Relaxed structures from a DFT study of interstitial H near the interface of amorphous HfO2 on amorphous InGa3Zn2O8

They can include metastable forms and reference structures, such as a clean host or a free molecule. Learned potentials proposed many of the starting structures, and made any amorphous part.

A periodic cell (Ga30HHf40In10O160Zn20, charge -1), relaxed in r2SCAN:
261
Lattice="11 0 0 0 11 0 0 0 25.96" pbc="T T T"
Ga 0.983 4.867 0.219
O 0.699 1.387 0.415
Ga 1.764 9.411 0.587
O 4.332 0.007 0.665
O 4.513 5.711 0.711
O 10.212 5.928 0.91
O 0.178 8.434 0.934
O 3.435 8.534 0.894
Zn 4.806 1.883 0.985
O 1.812 6.31 1.047
In 9.758 2.392 1.114
O 7.721 9.857 1.235
Zn 7.291 0.772 1.664
H 1.507 4.07 1.73
O 7.19 5.885 1.713
Zn 7.063 7.943 1.76
In 9.748 9.758 1.921
Zn 5.692 4.614 2.016
O 1.203 10.429 2.047
O 6.164 2.684 2.135
Ga 4.518 9.774 2.084
Ga 1.475 1.269 2.159
Ga 0.449 6.923 2.178
O 3.212 1.955 2.258
O 9.193 0.776 2.449
In 3.396 6.79 2.398
O 8.862 3.747 2.48
Ga 8.94 5.634 2.525
O 8.996 7.746 2.465
O 0.22 2.489 2.796
Zn 2.756 3.765 2.76
O 5.213 8.042 2.824
O 5.853 0.061 2.956
O 1.677 7.908 3.165
O 4.21 4.951 3.353
O 10.732 5.711 3.416
Zn 7.516 2.927 3.553
O 3.496 10.086 3.601
Zn 4.114 0.956 3.786
Ga 1.612 9.692 3.824
Ga 0.2 4.011 3.891
O 10.248 9.701 4.057
O 1.3 0.629 4.243
In 10.173 0.94 4.403
O 8.351 5.99 4.369
Ga 6.82 10.668 4.46
O 1.94 4.175 4.573
In 9.014 7.991 4.569
Ga 5.388 7.891 4.687
O 7.054 8.883 4.699
O 3.446 6.893 4.902
O 8.094 0.963 4.969
O 10.18 3.066 5.114
O 6.634 3.562 5.093
Ga 3.473 5.051 5.171
O 3.737 1.991 5.301
Ga 7.261 5.188 5.549
O 5.925 6.437 5.66
O 1.615 9.252 5.663
O 5.9 0.236 5.962
In 1.949 1.302 6.097
Zn 5.112 2.926 6.178
Ga 2.755 7.983 6.193
O 4.575 8.665 6.369
O 9.719 7.941 6.519
O 10.844 0.402 6.617
Zn 10.968 9.408 6.649
Ga 7.492 1.112 6.758
Ga 10.444 3.435 6.863
O 4.104 4.546 6.851
Ga 4.768 10.37 7.092
O 1.106 2.765 7.331
O 7.911 5.211 7.307
O 3.069 0.02 7.419
O 10.517 5.178 7.376
Zn 5.679 7.193 7.381
O 6.339 2.317 7.576
O 9.108 2.341 7.635
Ga 9.122 6.624 7.654
O 2.057 7.386 7.774
O 8.325 10.768 7.812
Ga 9.936 0.652 8.239
O 7.397 7.647 8.249
Zn 0.93 5.88 8.353
O 5.784 10.402 8.613
In 7.691 3.607 8.689
O 0.407 9.81 8.678
Ga 4.215 4.655 8.791
O 4.569 6.641 8.877
Ga 7.451 9.425 8.861
Ga 2.206 10.319 8.896
Zn 1.776 2.659 9.048
Zn 5.479 1.508 9.166
O 3.785 2.854 9.155
O 10.199 6.918 9.258
Ga 2.881 7.373 9.491
O 6.012 4.604 9.626
O 2.398 5.447 9.646
O 3.473 9.166 9.591
O 1.963 0.767 9.97
Ga 10.727 8.693 10.023
O 9.924 1.01 10.076
O 7.184 2.029 10.087
O 8.945 9.335 10.143
In 6.333 6.643 10.177
O 8.868 4.157 10.461
O 6.428 8.831 10.492
O 1.354 7.831 10.619
Ga 9.556 5.869 10.705
Ga 4.872 9.883 10.68
O 4.867 0.704 10.796
O 1.138 3.127 10.784
Ga 8.307 0.912 11.02
Zn 0.515 0.44 11.159
In 3.332 1.98 11.21
O 8.14 6.849 11.203
Ga 1.856 4.783 11.448
Zn 7.204 3.454 11.536
O 3.552 3.997 11.721
O 10.982 5.312 11.697
Ga 7.953 8.794 11.694
O 5.062 6.689 11.847
O 0.088 9.601 11.862
In 10.256 3.129 12.008
O 7.687 10.666 12.219
O 4.517 9.371 12.394
O 8.33 2.09 12.506
Ga 4.745 5.066 12.517
Ga 1.137 8.033 12.498
O 10.963 1.285 12.827
O 2.111 6.311 12.83
O 2.789 0.917 12.915
O 6.252 4.138 12.969
Zn 5.686 8.051 13.184
O 1.287 3.718 13.34
O 10.582 7.399 13.399
O 7.588 8.234 13.388
Zn 10.354 10.398 13.463
Zn 3.449 10.209 13.638
O 9.704 4.181 13.804
Hf 0.241 5.51 13.874
Hf 7.399 0.795 14.079
Hf 1.552 1.931 14.095
O 2.103 8.61 14.056
O 4.3 5.237 14.365
Zn 8.915 7.435 14.536
O 5.71 2.012 14.68
Hf 3.172 6.911 14.706
O 8.907 10.661 14.731
Hf 5.737 4.004 15.03
O 4.909 7.934 14.957
O 0.519 10.781 15.042
O 8.45 2.122 15.33
O 6.106 10.603 15.252
O 1.653 5.66 15.366
O 3.02 2.43 15.487
O 3.284 10.569 15.527
O 7.325 5.052 15.577
O 10.061 5.941 15.608
O 0.385 2.182 15.748
Hf 9.128 4.069 15.803
Hf 9.928 0.835 16.096
Hf 4.59 0.977 16.102
Hf 1.55 9.449 16.149
O 7.936 7.858 16.152
Hf 6.155 8.852 16.41
O 2.692 7.667 16.592
O 10.98 8.097 16.688
O 5.391 3.922 17.003
O 10.949 4.107 17.045
Hf 1.818 2.973 17.145
Hf 0.678 6.198 17.081
O 5.466 7.177 17.535
O 10.112 10.37 17.487
O 5.944 1.198 17.587
O 8.426 4.255 17.705
Hf 9.123 8.48 17.732
Hf 6.846 5.624 17.779
O 9.506 1.823 17.868
O 3.484 1.852 17.876
O 4.927 9.707 17.894
O 7.481 9.688 17.873
O 2.121 10.088 17.888
O 2.177 4.806 18
Hf 3.675 8.068 18.424
O 1.026 1.76 18.548
O 8.229 6.831 18.664
Hf 5.274 2.833 18.784
Hf 10.045 3.633 18.892
O 10.739 5.745 18.894
O 1.641 7.491 18.959
Hf 10.069 0.409 19.238
Hf 6.399 10.929 19.191
Hf 2.666 0.483 19.316
O 6.048 4.77 19.381
O 10.127 8.415 19.521
O 3.821 6.444 19.651
O 6.914 2.086 19.774
Hf 1.772 5.598 19.912
O 4.624 0.916 19.97
O 3.249 9.414 20.066
O 8.354 10.788 20.081
O 8.839 4.51 20.244
O 0.758 10.769 20.183
O 0.714 3.878 20.308
O 4.166 3.419 20.393
Hf 9.454 6.477 20.445
O 9.839 2.068 20.454
Hf 0.96 8.745 20.492
O 6.117 9.72 20.878
O 2.35 1.588 21.119
Hf 4.741 5.298 21.144
Hf 7.632 3.216 21.287
O 0.405 6.769 21.253
O 8.034 7.65 21.286
Hf 0.541 2.269 21.533
O 2.653 5.549 21.719
Hf 8.062 9.607 21.762
O 6.641 4.872 21.942
Hf 4.356 9.017 21.859
O 10.246 9.394 21.909
Hf 4.214 1.982 21.977
O 5.278 7.148 21.983
O 2.29 8.402 22.098
O 6.236 2.113 22.473
O 9.132 5.688 22.46
O 4.233 10.938 22.502
O 4.273 3.944 22.848
O 8.721 2.789 22.935
Hf 7.221 6.643 22.924
O 0.471 3.456 23.118
Hf 1.636 6.731 23.067
O 0.403 0.925 23.233
O 7.119 8.689 23.413
O 8.603 10.788 23.374
Hf 10.62 10.126 23.683
Hf 9.68 4.373 23.885
O 3.175 1.693 23.973
O 0.456 8.239 24.012
O 4.245 8.909 24.001
O 3.156 6.332 24.311
Hf 7.129 2.171 24.382
O 0.291 5.784 24.449
O 5.809 5.962 24.454
Hf 3.932 10.854 24.555
O 6.072 0.3 24.66
Hf 1.288 2.176 24.66
Hf 4.193 4.462 24.729
O 8.475 6.63 24.695
O 8.013 3.95 25.011
O 1.941 10.353 24.996
Hf 7.463 9.882 25.073
O 2.367 3.837 25.332
Hf 10.202 7.358 25.347
O 9.486 9.35 25.261
O 5.438 2.97 25.363
Hf 4.577 7.439 25.358
O 10.7 3.529 25.567
Zn 7.242 5.512 25.805
O 8.214 1.291 25.884
O 6.244 8.354 25.923

A periodic cell (Ga30HHf40In10O160Zn20, charge -1), relaxed in r2SCAN:
261
Lattice="11 0 0 0 11 0 0 0 25.96" pbc="T T T"
Ga 0.898 4.849 0.171
O 0.55 1.245 0.343
Ga 1.791 9.491 0.645
O 4.634 10.988 0.6
O 4.537 5.728 0.717
O 0.755 7.92 0.676
O 3.519 8.505 0.89
Zn 4.816 1.932 0.971
O 10.284 5.847 0.952
In 9.754 2.39 1.101
O 7.607 9.934 1.331
H 2.529 10.955 1.323
Zn 7.216 0.855 1.712
O 1.85 5.454 1.683
O 7.206 5.831 1.712
Zn 7.048 7.905 1.771
Ga 1.508 1.166 2.028
In 9.591 9.818 1.994
O 6.264 2.655 2.144
Zn 5.728 4.574 2.126
Ga 4.543 9.79 2.063
O 0.631 10.148 2.072
O 3.255 2.086 2.177
Ga 0.543 6.772 2.233
O 0.629 2.904 2.385
In 3.485 6.769 2.392
O 9.006 7.76 2.383
O 9.185 0.913 2.529
Ga 8.935 5.605 2.531
O 8.978 3.72 2.582
Zn 2.642 3.833 2.7
O 5.238 8.057 2.853
O 5.789 0.08 3.041
O 1.752 7.838 3.133
O 4.249 4.946 3.386
O 10.635 5.776 3.535
O 3.409 10.128 3.505
Zn 7.61 2.841 3.631
Zn 4.086 1.027 3.687
Ga 1.587 9.652 3.706
Ga 0.166 4.026 3.823
O 1.196 0.673 4.039
O 9.952 9.704 4.234
O 8.194 5.984 4.308
In 10.075 0.83 4.5
Ga 6.752 10.665 4.527
O 1.899 4.243 4.559
In 8.898 7.924 4.561
Ga 5.343 7.877 4.722
O 6.985 8.883 4.772
O 3.455 6.912 4.915
O 8.002 1.015 4.992
O 10.264 2.959 5.037
O 6.588 3.546 5.075
Ga 3.453 5.053 5.157
O 3.693 1.958 5.266
Ga 7.179 5.17 5.557
O 1.551 9.274 5.551
O 5.892 6.448 5.721
O 5.864 0.249 6.036
In 1.898 1.26 5.987
Zn 5.069 2.888 6.165
Ga 2.702 8.024 6.155
O 4.516 8.689 6.39
O 9.688 7.863 6.491
Zn 10.862 9.378 6.501
O 10.83 0.374 6.567
Ga 7.462 1.12 6.806
Ga 10.45 3.383 6.809
O 4.08 4.525 6.838
Ga 4.716 10.379 7.137
O 1.091 2.691 7.294
O 7.9 5.184 7.287
O 2.995 0.006 7.376
O 10.499 5.117 7.356
Zn 5.637 7.241 7.413
O 6.312 2.341 7.594
O 9.101 2.305 7.6
Ga 9.099 6.586 7.651
O 2.001 7.425 7.737
O 8.313 10.748 7.814
Ga 9.951 0.589 8.239
Zn 0.906 5.877 8.299
O 7.374 7.637 8.268
O 0.329 9.85 8.647
O 5.753 10.397 8.649
In 7.702 3.604 8.69
Ga 4.212 4.664 8.768
O 4.534 6.651 8.892
Ga 7.431 9.417 8.876
Ga 2.146 10.331 8.87
Zn 1.764 2.656 9.013
Zn 5.459 1.549 9.191
O 3.766 2.872 9.152
O 10.182 6.902 9.235
Ga 2.84 7.392 9.455
O 6.009 4.619 9.604
O 2.358 5.469 9.611
O 3.431 9.187 9.559
O 1.936 0.773 9.957
Ga 10.702 8.698 10.001
O 9.913 1.015 10.069
O 7.179 2.041 10.096
In 6.323 6.646 10.186
O 8.931 9.334 10.151
O 8.864 4.163 10.462
O 6.415 8.836 10.508
O 1.322 7.854 10.598
Ga 9.55 5.877 10.704
Ga 4.848 9.9 10.651
O 4.832 0.724 10.796
O 1.146 3.14 10.766
Ga 8.307 0.924 11.027
Zn 0.5 0.45 11.16
In 3.295 2.007 11.202
O 8.138 6.856 11.212
Ga 1.85 4.814 11.413
Zn 7.21 3.467 11.549
O 3.543 4.032 11.7
O 10.982 5.323 11.69
Ga 7.945 8.803 11.707
O 5.073 6.697 11.867
O 0.082 9.62 11.868
In 10.268 3.144 12.015
O 7.69 10.681 12.231
O 4.488 9.375 12.368
O 8.341 2.104 12.512
Ga 4.737 5.075 12.526
Ga 1.131 8.06 12.491
O 10.975 1.304 12.833
O 2.109 6.341 12.815
O 2.795 0.945 12.92
O 6.24 4.137 12.976
Zn 5.677 8.081 13.184
O 1.291 3.733 13.34
O 10.58 7.415 13.393
O 7.582 8.25 13.401
Zn 10.369 10.418 13.477
Zn 3.456 10.235 13.629
O 9.711 4.207 13.802
Hf 0.253 5.533 13.868
Hf 7.418 0.815 14.094
Hf 1.563 1.953 14.107
O 2.102 8.633 14.059
O 4.302 5.258 14.375
Zn 8.921 7.459 14.541
O 5.732 2.033 14.704
Hf 3.181 6.943 14.704
O 8.924 10.682 14.747
Hf 5.741 4.028 15.042
O 4.917 7.965 14.967
O 0.534 10.806 15.056
O 8.473 2.145 15.341
O 6.127 10.623 15.271
O 1.665 5.688 15.36
O 3.038 2.454 15.496
O 3.308 10.591 15.523
O 7.333 5.076 15.579
O 10.076 5.968 15.608
O 0.404 2.202 15.765
Hf 9.14 4.1 15.802
Hf 9.945 0.859 16.115
Hf 4.61 0.998 16.117
O 7.959 7.895 16.165
Hf 1.573 9.476 16.156
Hf 6.173 8.872 16.429
O 2.705 7.685 16.599
O -0.001 8.126 16.701
O 5.413 3.939 17.021
O 10.968 4.136 17.045
Hf 0.696 6.226 17.079
Hf 1.838 3.005 17.152
O 5.481 7.188 17.54
O 10.128 10.397 17.509
O 5.955 1.204 17.614
O 8.446 4.28 17.704
Hf 6.861 5.639 17.797
Hf 9.144 8.507 17.752
O 9.523 1.843 17.89
O 3.504 1.885 17.892
O 4.949 9.713 17.924
O 7.499 9.71 17.906
O 2.161 10.125 17.886
O 2.196 4.842 18.007
Hf 3.692 8.088 18.435
O 1.046 1.805 18.561
O 8.245 6.856 18.677
Hf 5.292 2.848 18.803
Hf 10.069 3.656 18.893
O 10.761 5.777 18.893
O 1.664 7.527 18.98
Hf 6.425 10.949 19.233
Hf 10.086 0.433 19.264
Hf 2.683 0.514 19.326
O 6.072 4.786 19.403
O 10.148 8.446 19.546
O 3.848 6.472 19.678
O 6.938 2.101 19.784
Hf 1.793 5.636 19.921
O 4.64 0.934 19.994
O 3.265 9.43 20.087
O 8.379 10.814 20.125
O 8.85 4.531 20.229
O 0.795 10.795 20.168
O 0.729 3.922 20.319
O 4.2 3.444 20.426
Hf 9.479 6.496 20.443
O 9.861 2.099 20.472
Hf 0.979 8.781 20.527
O 6.162 9.755 20.946
O 2.366 1.632 21.128
Hf 4.76 5.324 21.178
Hf 7.648 3.249 21.287
O 0.428 6.792 21.259
O 8.08 7.685 21.309
Hf 0.562 2.319 21.549
O 2.671 5.582 21.74
Hf 8.146 9.626 21.82
Hf 4.387 9.044 21.861
O 10.305 9.495 21.923
Hf 4.22 2.009 22.005
O 6.661 4.896 21.963
O 5.321 7.178 22.011
O 2.305 8.428 22.147
O 9.163 5.687 22.431
O 6.241 2.15 22.465
O 4.205 10.959 22.516
O 4.255 3.969 22.891
Hf 7.277 6.657 22.945
O 8.713 2.828 22.955
O 0.486 3.479 23.148
Hf 1.648 6.75 23.081
O 0.444 0.935 23.214
O 7.281 8.676 23.494
O 8.717 10.757 23.495
Hf 10.7 10.144 23.764
Hf 9.648 4.417 23.926
O 0.3 8.179 23.907
O 3.183 1.705 24.035
O 4.324 8.917 23.996
Hf 7.135 2.16 24.377
O 3.139 6.347 24.385
O 6.127 0.28 24.518
O 0.342 5.775 24.506
O 5.827 5.936 24.454
Hf 3.947 10.846 24.561
Hf 1.267 2.158 24.669
O 8.558 6.441 24.703
Hf 4.167 4.467 24.78
O 1.928 10.276 24.915
O 8.062 3.866 25.12
Hf 7.512 9.955 25.148
Hf 4.653 7.456 25.349
O 5.455 2.982 25.358
Hf 10.233 7.381 25.409
O 10.7 3.487 25.549
O 2.352 3.801 25.465
O 9.602 9.371 25.52
Zn 7.216 5.445 25.81
O 8.186 1.206 25.881
O 6.359 8.309 25.914

A periodic cell (Ga30HHf40In10O160Zn20, charge -1), relaxed in r2SCAN:
261
Lattice="11 0 0 0 11 0 0 0 25.96" pbc="T T T"
Ga 0.857 4.834 0.161
O 0.634 1.326 0.38
Ga 1.78 9.383 0.534
O 4.327 0.079 0.657
O 4.488 5.953 0.725
O 0.487 8.08 0.835
O 10.27 5.828 0.92
O 3.435 8.541 0.885
Zn 4.709 2.014 1.024
In 9.73 2.423 1.066
H 4.215 3.674 1.073
O 7.697 9.968 1.32
O 1.828 5.487 1.648
Zn 7.273 0.836 1.688
O 7.132 5.776 1.674
Zn 7.022 7.917 1.745
In 9.772 9.783 1.82
Zn 5.594 4.505 1.972
O 1.013 10.351 1.953
O 6.33 2.523 2.103
Ga 4.477 9.802 2.071
Ga 1.353 1.266 2.162
Ga 0.507 6.742 2.246
O 3.088 1.905 2.32
O 8.952 7.737 2.312
O 0.578 3.022 2.362
In 3.459 6.79 2.439
O 9.377 0.84 2.459
O 8.93 3.718 2.549
Ga 8.861 5.6 2.502
Zn 2.684 3.803 2.652
O 5.222 8.075 2.851
O 5.734 0.015 3.014
O 1.696 7.821 3.15
O 4.241 4.931 3.394
O 10.57 5.796 3.543
O 3.326 10.092 3.501
Zn 7.545 2.888 3.591
Ga 1.486 9.624 3.734
Zn 4.024 0.933 3.766
Ga 0.155 4.058 3.852
O 10.274 9.589 3.976
O 1.134 0.703 4.104
O 8.15 6.01 4.276
In 10.059 0.768 4.496
O 1.892 4.253 4.539
In 9.028 7.91 4.473
Ga 6.732 10.607 4.471
Ga 5.414 7.851 4.702
O 7.078 8.845 4.726
O 8.013 0.919 4.948
O 3.457 6.907 4.892
O 10.238 2.952 5.019
O 6.61 3.51 5.11
Ga 3.445 5.051 5.146
O 3.675 1.908 5.332
Ga 7.186 5.162 5.539
O 1.585 9.29 5.604
O 5.874 6.412 5.723
O 5.863 0.206 5.99
In 1.872 1.208 6.03
Ga 2.743 8.02 6.144
Zn 5.045 2.892 6.17
O 9.707 7.875 6.45
O 4.56 8.674 6.365
O 10.783 0.301 6.569
Zn 10.976 9.298 6.68
Ga 7.432 1.089 6.757
Ga 10.431 3.386 6.783
O 4.053 4.518 6.836
Ga 4.724 10.365 7.122
O 1.03 2.629 7.319
O 10.521 5.128 7.3
O 7.92 5.173 7.266
Zn 5.645 7.223 7.41
O 3.009 10.978 7.406
O 6.295 2.304 7.577
O 9.073 2.305 7.56
Ga 9.104 6.592 7.615
O 2.026 7.412 7.727
O 8.285 10.748 7.805
Ga 9.902 0.627 8.207
O 7.389 7.626 8.244
Zn 0.92 5.863 8.275
O 5.75 10.378 8.638
In 7.681 3.587 8.663
O 0.382 9.789 8.665
Ga 4.198 4.649 8.765
O 4.54 6.636 8.888
Ga 7.433 9.402 8.863
Ga 2.18 10.304 8.908
Zn 1.761 2.642 9.015
O 3.759 2.853 9.149
Zn 5.451 1.52 9.179
O 10.19 6.884 9.207
Ga 2.845 7.367 9.459
O 6.004 4.601 9.588
O 2.361 5.444 9.601
O 3.445 9.154 9.6
O 1.939 0.757 9.967
O 9.901 0.995 10.039
Ga 10.71 8.668 10.014
O 7.171 2.028 10.079
O 8.941 9.311 10.136
In 6.321 6.625 10.185
O 8.862 4.143 10.433
O 6.424 8.815 10.494
O 1.325 7.812 10.606
Ga 9.553 5.854 10.674
Ga 4.866 9.881 10.667
O 4.833 0.706 10.793
O 1.133 3.126 10.759
Ga 8.298 0.914 11.012
Zn 0.481 0.433 11.137
In 3.295 1.987 11.207
O 8.144 6.836 11.19
Ga 1.842 4.79 11.415
Zn 7.202 3.458 11.527
O 3.542 4.014 11.695
O 10.974 5.311 11.684
Ga 7.954 8.784 11.693
O 5.069 6.681 11.864
O 0.086 9.596 11.86
In 10.255 3.138 12.012
O 7.69 10.663 12.211
O 4.527 9.373 12.389
O 8.329 2.095 12.495
Ga 4.729 5.06 12.53
Ga 1.136 8.032 12.495
O 10.953 1.283 12.805
O 2.113 6.313 12.821
O 2.782 0.919 12.917
O 6.248 4.137 12.963
Zn 5.691 8.054 13.189
O 1.279 3.709 13.323
O 10.588 7.396 13.401
O 7.597 8.225 13.387
Zn 10.37 10.401 13.466
Zn 3.455 10.214 13.629
O 9.704 4.193 13.806
Hf 0.253 5.511 13.87
Hf 7.403 0.796 14.079
Hf 1.531 1.92 14.095
O 2.106 8.614 14.055
O 4.315 5.239 14.382
Zn 8.92 7.421 14.54
O 5.712 2.026 14.688
Hf 3.183 6.921 14.711
O 8.925 10.673 14.723
Hf 5.776 4.021 15.035
O 4.922 7.938 14.968
O 0.558 10.836 15.04
O 8.439 2.129 15.328
O 6.122 10.608 15.254
O 1.669 5.661 15.365
O 2.994 2.409 15.486
O 3.313 10.557 15.525
O 7.367 5.055 15.583
O 10.085 5.942 15.613
O 0.333 2.255 15.72
Hf 9.17 4.059 15.817
Hf 9.933 0.857 16.093
Hf 4.595 0.988 16.099
O 7.955 7.877 16.156
Hf 1.566 9.472 16.155
Hf 6.169 8.859 16.424
O 2.703 7.676 16.599
O 10.998 8.113 16.688
O 5.419 3.955 17.017
Hf 1.824 3.005 17.136
O 10.977 4.138 17.073
Hf 0.701 6.219 17.084
O 5.487 7.177 17.548
O 10.143 10.385 17.471
O 5.945 1.205 17.58
O 8.459 4.277 17.719
Hf 9.141 8.499 17.734
Hf 6.869 5.622 17.805
O 9.521 1.841 17.859
O 3.501 1.898 17.876
O 4.948 9.702 17.914
O 7.504 9.711 17.879
O 2.149 10.114 17.884
O 2.205 4.836 18.006
Hf 3.697 8.074 18.438
O 1.049 1.777 18.52
O 8.249 6.856 18.679
Hf 5.28 2.843 18.789
Hf 10.073 3.656 18.908
O 10.764 5.783 18.905
O 1.669 7.524 18.978
Hf 10.087 0.418 19.23
Hf 6.422 10.957 19.206
Hf 2.696 0.512 19.31
O 6.134 4.742 19.428
O 10.147 8.462 19.531
O 6.942 2.096 19.733
O 3.852 6.453 19.681
Hf 1.787 5.63 19.919
O 4.647 0.94 19.95
O 3.261 9.437 20.079
O 8.378 10.813 20.1
O 0.787 10.81 20.181
O 0.752 3.898 20.3
O 8.891 4.548 20.279
O 9.894 2.081 20.414
O 4.228 3.46 20.448
Hf 9.472 6.528 20.454
Hf 0.98 8.786 20.514
O 6.146 9.771 20.918
O 2.393 1.627 21.102
Hf 7.564 3.305 21.224
Hf 4.725 5.343 21.233
O 0.418 6.803 21.258
O 8.049 7.706 21.304
Hf 0.577 2.269 21.506
O 2.652 5.589 21.743
Hf 8.107 9.649 21.799
Hf 4.37 9.088 21.869
O 10.282 9.465 21.927
Hf 4.217 2.055 22.035
O 6.633 4.938 21.991
O 5.281 7.211 22.036
O 2.288 8.447 22.133
O 6.243 2.137 22.418
O 4.228 0.006 22.51
O 9.143 5.775 22.494
O 8.721 2.834 22.82
O 4.232 3.999 22.94
Hf 7.242 6.708 22.965
O 0.498 3.463 23.087
Hf 1.649 6.769 23.087
O 0.439 0.934 23.201
O 7.189 8.741 23.467
O 8.685 10.787 23.464
Hf 10.677 10.156 23.736
Hf 9.707 4.35 23.796
O 3.185 1.735 24.024
O 0.355 8.215 23.975
O 4.244 8.977 23.99
Hf 7.184 2.16 24.316
O 3.118 6.37 24.377
O 0.296 5.792 24.479
O 5.806 5.964 24.479
O 6.097 0.299 24.624
Hf 3.956 10.897 24.572
Hf 1.277 2.162 24.664
O 8.427 6.674 24.765
Hf 4.189 4.449 24.877
O 1.911 10.341 24.945
O 8.117 3.916 24.991
Hf 7.512 9.972 25.148
O 5.585 2.996 25.186
Hf 4.635 7.484 25.316
O 2.289 3.847 25.377
Hf 10.185 7.353 25.379
O 10.68 3.476 25.49
O 9.609 9.423 25.485
O 8.25 1.246 25.84
Zn 7.245 5.423 25.773
O 6.269 8.442 25.95
